Relaxed surfaces of TbNi4Cu (P-6m2)

Miller indices refer to the conventional cell with roughly a = 4.9 Å, c = 3.9 Å. A slab's termination, or an adsorbate's site, needn't be the most stable one. Unless it was free, the lattice is the bulk crystal's, which may come from another functional.

A (11-21) slab (8 Cu, 32 Ni and 8 Tb atoms, net moment 11.6 μB), relaxed in r2SCAN:
48
Lattice="8.4385 0 0 0 9.2297 0 0 0 23.6558" pbc="T T F"
Ni 0.023 0.505 7.952
Cu 2.994 3.39 8.643
Cu 7.102 7.911 8.61
Ni 2.081 1.062 8.8
Ni 6.397 1.05 8.813
Tb 0.027 3.207 8.825
Ni 5.576 3.371 8.823
Ni 6.216 5.627 8.808
Ni 2.168 5.667 8.821
Tb 4.205 7.85 8.843
Ni 1.368 7.975 8.76
Ni 4.231 1.615 9.696
Ni 8.431 6.223 9.694
Cu 2.813 0.009 10.809
Ni 2.123 2.345 10.771
Ni 6.309 2.308 10.798
Ni 1.384 4.609 10.804
Tb 4.193 4.584 10.848
Cu 7.016 4.601 10.784
Ni 2.085 6.927 10.785
Ni 6.312 6.936 10.756
Ni 5.582 9.22 10.817
Tb 8.412 9.203 10.776
Ni 8.434 2.96 11.828
Ni 4.214 7.556 11.828
Ni 1.363 1.296 12.839
Cu 7.032 1.277 12.847
Tb 8.412 5.932 12.808
Tb 4.193 1.313 12.88
Ni 2.093 3.58 12.9
Ni 6.304 3.589 12.871
Cu 2.797 5.915 12.871
Ni 5.603 5.907 12.852
Ni 2.089 8.208 12.858
Ni 6.342 8.171 12.885
Ni 4.211 4.293 13.961
Ni 0.012 8.901 13.96
Ni 2.177 0.235 14.843
Tb 8.425 2.665 14.813
Ni 6.387 4.849 14.835
Ni 1.997 4.888 14.848
Ni 1.357 7.144 14.833
Tb 4.247 7.309 14.831
Ni 6.301 0.224 14.856
Ni 5.587 2.541 14.895
Cu 2.883 2.605 15.045
Cu 7.213 7.125 15.013
Ni 4.243 0.781 15.704

A (11-21) slab with N added as an adsorbate (8 Cu, 1 N, 32 Ni and 8 Tb atoms, net moment 12 μB), relaxed in r2SCAN with the first 25 atoms held:
49
Lattice="8.4385 0 0 0 9.2297 0 0 0 23.6558" pbc="T T F"
Ni 0.023 0.505 6.702
Cu 2.994 3.39 7.393
Cu 7.102 7.911 7.36
Ni 2.081 1.062 7.55
Ni 1.368 7.975 7.51
Ni 6.397 1.05 7.563
Tb 0.027 3.207 7.575
Ni 5.576 3.371 7.573
Ni 6.216 5.627 7.558
Ni 2.168 5.667 7.571
Tb 4.205 7.85 7.593
Ni 4.231 1.615 8.446
Ni 8.431 6.223 8.444
Ni 2.123 2.345 9.521
Ni 6.309 2.308 9.548
Cu 7.016 4.601 9.534
Ni 2.085 6.927 9.535
Ni 6.312 6.936 9.506
Tb 8.412 9.203 9.526
Cu 2.813 0.009 9.559
Ni 1.384 4.609 9.554
Tb 4.193 4.584 9.598
Ni 5.582 9.22 9.567
Ni 8.434 2.96 10.578
Ni 4.214 7.556 10.578
Tb 8.401 6.003 11.476
Ni 1.366 1.298 11.611
Tb 4.194 1.314 11.639
Cu 7.036 1.308 11.621
Ni 2.153 3.565 11.62
Ni 6.286 3.597 11.606
Cu 2.806 5.894 11.622
Ni 5.589 5.91 11.616
Ni 2.079 8.19 11.631
Ni 6.317 8.19 11.64
Ni 8.433 8.939 12.696
Ni 4.253 4.34 12.784
Ni 6.684 4.886 13.54
Ni 2.164 0.198 13.613
Ni 6.274 0.243 13.609
Ni 5.602 2.572 13.642
Tb -0.001 2.8 13.585
Ni 1.867 4.839 13.569
Ni 1.173 7.094 13.622
Tb 4.184 7.291 13.588
Cu 2.89 2.616 13.78
N 0.087 5.419 13.828
Cu 7.165 7.213 13.776
Ni 4.226 0.792 14.452

A (11-21) slab with O added as an adsorbate (8 Cu, 32 Ni, 1 O and 8 Tb atoms, net moment 12.4 μB), relaxed in r2SCAN with the first 25 atoms held:
49
Lattice="8.4385 0 0 0 9.2297 0 0 0 23.6558" pbc="T T F"
Ni 0.023 0.505 6.702
Cu 2.994 3.39 7.393
Cu 7.102 7.911 7.36
Ni 2.081 1.062 7.55
Ni 1.368 7.975 7.51
Ni 6.397 1.05 7.563
Tb 0.027 3.207 7.575
Ni 5.576 3.371 7.573
Ni 6.216 5.627 7.558
Ni 2.168 5.667 7.571
Tb 4.205 7.85 7.593
Ni 4.231 1.615 8.446
Ni 8.431 6.223 8.444
Ni 2.123 2.345 9.521
Ni 6.309 2.308 9.548
Cu 7.016 4.601 9.534
Ni 2.085 6.927 9.535
Ni 6.312 6.936 9.506
Tb 8.412 9.203 9.526
Cu 2.813 0.009 9.559
Ni 1.384 4.609 9.554
Tb 4.193 4.584 9.598
Ni 5.582 9.22 9.567
Ni 8.434 2.96 10.578
Ni 4.214 7.556 10.578
Ni 1.365 1.303 11.579
Tb 4.195 1.31 11.623
Cu 7.041 1.289 11.599
Ni 2.148 3.566 11.621
Ni 6.242 3.574 11.589
Cu 2.797 5.92 11.626
Ni 5.592 5.911 11.601
Ni 2.092 8.215 11.598
Ni 6.343 8.176 11.63
Tb 8.41 5.842 11.679
Ni 0.013 8.898 12.695
Ni 4.215 4.36 12.782
Ni 2.181 0.267 13.589
Ni 6.283 0.251 13.599
Ni 5.549 2.541 13.628
Ni 6.447 4.846 13.571
Ni 1.949 4.879 13.589
Ni 1.441 7.239 13.595
Tb 4.244 7.272 13.606
Tb 8.421 2.617 13.654
Cu 2.908 2.614 13.778
O 8.416 4.786 13.766
Cu 7.14 7.227 13.782
Ni 4.234 0.78 14.468

A (11-21) slab with O added as an adsorbate (8 Cu, 32 Ni, 1 O and 8 Tb atoms, net moment 12 μB), relaxed in r2SCAN with the first 25 atoms held:
49
Lattice="8.4385 0 0 0 9.2297 0 0 0 23.6558" pbc="T T F"
Ni 0.023 0.505 6.702
Cu 2.994 3.39 7.393
Cu 7.102 7.911 7.36
Ni 2.081 1.062 7.55
Ni 1.368 7.975 7.51
Ni 6.397 1.05 7.563
Tb 0.027 3.207 7.575
Ni 5.576 3.371 7.573
Ni 6.216 5.627 7.558
Ni 2.168 5.667 7.571
Tb 4.205 7.85 7.593
Ni 4.231 1.615 8.446
Ni 8.431 6.223 8.444
Ni 2.123 2.345 9.521
Ni 6.309 2.308 9.548
Cu 7.016 4.601 9.534
Ni 2.085 6.927 9.535
Ni 6.312 6.936 9.506
Tb 8.412 9.203 9.526
Cu 2.813 0.009 9.559
Ni 1.384 4.609 9.554
Tb 4.193 4.584 9.598
Ni 5.582 9.22 9.567
Ni 8.434 2.96 10.578
Ni 4.214 7.556 10.578
Ni 1.344 1.286 11.567
Tb 4.184 1.293 11.629
Cu 7.022 1.298 11.6
Ni 6.323 3.604 11.608
Tb 0.008 5.932 11.589
Cu 2.823 5.888 11.598
Ni 5.619 5.932 11.619
Ni 2.074 8.185 11.631
Ni 6.346 8.188 11.621
Ni 2.07 3.576 11.661
Ni 4.243 4.243 12.629
Ni 8.425 8.907 12.689
Ni 6.302 0.228 13.606
Ni 2.16 0.309 13.579
Ni 5.621 2.535 13.619
Tb 0.02 2.69 13.554
Ni 6.37 4.842 13.581
Ni 2.121 4.905 13.665
Cu 7.156 7.129 13.731
Tb 4.169 7.25 13.742
Ni 1.274 7.291 13.747
Cu 2.902 2.626 13.778
Ni 4.247 0.809 14.445
O 2.48 6.329 14.728
